Relaxed surfaces of Ni3Ge (Pm-3m)

Miller indices refer to the conventional cell with roughly a = 3.5 Å. A slab's termination, or an adsorbate's site, needn't be the most stable one. Unless it was free, the lattice is the bulk crystal's, which may come from another functional.

A (111) slab (5 Ge and 15 Ni atoms), relaxed in RPBE:
20
Lattice="5.1034 0 0 2.5517 4.4196 0 0 0 22.3137" pbc="T T F"
Ge 5.103 2.946 6.915
Ni 1.278 0.738 7.032
Ni 3.826 0.738 7.032
Ni 2.552 2.944 7.032
Ge 2.552 1.473 9.071
Ni 5.103 1.478 9.075
Ni 3.831 3.681 9.075
Ni 6.375 3.681 9.075
Ge 0 0 11.157
Ni 2.552 0 11.157
Ni 1.276 2.21 11.157
Ni 3.828 2.21 11.157
Ni 1.28 0.739 13.239
Ni 3.824 0.739 13.239
Ni 2.552 2.942 13.239
Ge 5.103 2.946 13.243
Ni 5.103 1.475 15.282
Ni 3.829 3.682 15.282
Ni 6.378 3.682 15.282
Ge 2.552 1.473 15.399

A (111) slab with F added as an adsorbate (1 F, 15 Ge and 45 Ni atoms), relaxed in RPBE with the first 36 atoms held:
61
Lattice="7.655 4.4196 0 0 8.8393 0 0 0 22.3137" pbc="T T F"
Ge 0 2.946 5.665
Ge 5.103 2.946 5.665
Ge 2.552 7.366 5.665
Ni 1.278 0.738 5.782
Ni 2.552 2.944 5.782
Ni 1.274 5.157 5.782
Ni 3.829 5.157 5.782
Ni 6.378 5.157 5.782
Ni 0 7.364 5.782
Ni 5.103 7.364 5.782
Ni 3.826 9.577 5.782
Ni 6.381 9.577 5.782
Ni 0 1.478 7.825
Ge 2.552 1.473 7.821
Ni 1.272 3.681 7.825
Ni 3.831 3.681 7.825
Ni 6.375 3.681 7.825
Ge 0 5.893 7.821
Ni 2.552 5.897 7.825
Ge 5.103 5.893 7.821
Ni 1.28 8.101 7.825
Ni 3.824 8.101 7.825
Ni 6.383 8.101 7.825
Ni 5.103 10.317 7.825
Ge 0 0 9.907
Ni 1.276 2.21 9.907
Ni 3.828 2.21 9.907
Ni 0 4.42 9.907
Ge 2.552 4.42 9.907
Ni 5.103 4.42 9.907
Ni 1.276 6.629 9.907
Ni 3.828 6.629 9.907
Ni 6.379 6.629 9.907
Ni 2.552 8.839 9.907
Ge 5.103 8.839 9.907
Ni 6.379 11.049 9.907
Ni 1.271 0.751 11.995
Ge 0 2.946 11.993
Ni 2.537 2.944 11.995
Ge 5.103 2.946 11.979
Ni 1.266 5.145 11.995
Ni 3.823 5.153 11.97
Ni 6.384 5.17 11.995
Ni 0 7.372 11.97
Ge 2.552 7.366 11.979
Ni 5.118 7.363 11.995
Ni 3.833 9.573 11.97
Ni 6.389 9.565 11.995
Ni 3.822 3.666 14.015
Ni 6.367 3.696 14.015
Ni 2.534 5.896 14.015
Ni 1.288 8.116 14.015
Ni 3.833 8.086 14.015
Ni 5.121 10.316 14.015
Ni 0 1.473 14.068
Ni 1.276 3.683 14.068
Ge 5.044 5.859 14.092
Ge 0 5.961 14.092
Ni 6.379 8.103 14.068
Ge 2.611 10.278 14.092
F 0 2.946 15.59

A (111) slab with F added as an adsorbate (1 F, 15 Ge and 45 Ni atoms), relaxed in RPBE with the first 36 atoms held:
61
Lattice="7.655 4.4196 0 0 8.8393 0 0 0 22.3137" pbc="T T F"
Ge 0 2.946 5.665
Ge 5.103 2.946 5.665
Ge 2.552 7.366 5.665
Ni 1.278 0.738 5.782
Ni 2.552 2.944 5.782
Ni 1.274 5.157 5.782
Ni 3.829 5.157 5.782
Ni 6.378 5.157 5.782
Ni 0 7.364 5.782
Ni 5.103 7.364 5.782
Ni 3.826 9.577 5.782
Ni 6.381 9.577 5.782
Ni 0 1.478 7.825
Ge 2.552 1.473 7.821
Ni 1.272 3.681 7.825
Ni 3.831 3.681 7.825
Ni 6.375 3.681 7.825
Ge 0 5.893 7.821
Ni 2.552 5.897 7.825
Ge 5.103 5.893 7.821
Ni 1.28 8.101 7.825
Ni 3.824 8.101 7.825
Ni 6.383 8.101 7.825
Ni 5.103 10.317 7.825
Ge 0 0 9.907
Ni 1.276 2.21 9.907
Ni 3.828 2.21 9.907
Ni 0 4.42 9.907
Ge 2.552 4.42 9.907
Ni 5.103 4.42 9.907
Ni 1.276 6.629 9.907
Ni 3.828 6.629 9.907
Ni 6.379 6.629 9.907
Ni 2.552 8.839 9.907
Ge 5.103 8.839 9.907
Ni 6.379 11.049 9.907
Ni 1.281 0.74 11.98
Ge 0.012 2.939 11.99
Ni 2.552 2.94 11.98
Ge 5.091 2.939 11.99
Ni 1.275 5.168 11.986
Ni 3.829 5.168 11.986
Ni 6.369 5.152 11.986
Ge 2.552 7.38 11.99
Ni 5.113 7.359 11.986
Ni 3.822 9.579 11.98
Ni 6.39 9.571 11.986
Ni 7.646 11.779 11.986
Ni 0.019 1.473 14.013
Ni 1.286 3.667 14.013
Ni 3.817 3.667 14.013
Ni 6.378 3.682 14.022
Ni 2.552 5.894 14.022
Ni 1.285 8.12 14.013
Ni 3.818 8.12 14.013
Ni 6.38 8.102 14.022
Ni 5.084 10.312 14.013
Ge 0 5.893 14.139
Ge 5.103 5.893 14.139
Ge 2.552 1.473 14.578
F 2.552 1.473 16.405
